Relaxed crystal structures

SrRhSn4 (Cmcm), relaxed in r2SCAN:
{"group": "Cmcm", "cell": {"a": 4.546, "b": 17.825, "c": 7.404}, "sites": [["Sr", "4c", 0, 0.3802, 0.25], ["Rh", "4c", 0, 0.7128, 0.25], ["Sn", "4a", 0, 0, 0], ["Sn", "4c", 0, 0.5668, 0.25], ["Sn", "8f", 0, 0.1903, 0.0406]]}

SrRhAl4 (Cmcm), relaxed in r2SCAN:
{"group": "Cmcm", "cell": {"a": 4.214, "b": 16.349, "c": 6.828}, "sites": [["Sr", "4c", 0, 0.3822, 0.25], ["Rh", "4c", 0, 0.724, 0.25], ["Al", "4a", 0, 0, 0], ["Al", "4c", 0, 0.5773, 0.25], ["Al", "8f", 0, 0.1913, 0.056]]}

SrIrAl4 (Pmma), relaxed in r2SCAN:
{"group": "Pmma", "cell": {"a": 7.928, "b": 4.112, "c": 7.304}, "sites": [["Sr", "2e", 0.25, 0, 0.3912], ["Ir", "2e", 0.25, 0, 0.8211], ["Al", "2a", 0, 0, 0], ["Al", "2f", 0.25, 0.5, 0.0485], ["Al", "4j", 0.0698, 0.5, 0.7185]]}

SrOsAl4 (Pmma), relaxed in r2SCAN:
{"group": "Pmma", "cell": {"a": 7.899, "b": 4.148, "c": 7.404}, "sites": [["Sr", "2e", 0.25, 0, 0.3856], ["Os", "2e", 0.25, 0, 0.819], ["Al", "2a", 0, 0, 0], ["Al", "2f", 0.25, 0.5, 0.0442], ["Al", "4j", 0.0743, 0.5, 0.7219]]}

SrPtAl4 (Pmma), relaxed in r2SCAN:
{"group": "Pmma", "cell": {"a": 7.843, "b": 4.139, "c": 7.399}, "sites": [["Sr", "2e", 0.25, 0, 0.3967], ["Pt", "2e", 0.25, 0, 0.8163], ["Al", "2a", 0, 0, 0], ["Al", "2f", 0.25, 0.5, 0.0558], ["Al", "4j", 0.0628, 0.5, 0.7227]]}

SrIrSi4 (Pmma), relaxed in PBEsol:
{"group": "Pmma", "cell": {"a": 7.19, "b": 3.719, "c": 7.933}, "sites": [["Sr", "2e", 0.25, 0, 0.3242], ["Ir", "2e", 0.25, 0, 0.7564], ["Si", "2a", 0, 0, 0], ["Si", "2f", 0.25, 0.5, -0.0022], ["Si", "4j", 0.0847, 0.5, 0.6288]]}

SrRuSn4 (I4/mcm), relaxed in r2SCAN:
{"group": "I4/mcm", "cell": {"a": 6.776, "c": 13.998}, "sites": [["Sr", "4c", 0, 0, 0], ["Ru", "4a", 0, 0, 0.25], ["Sn", "16l", 0.1583, 0.6583, 0.1652]]}
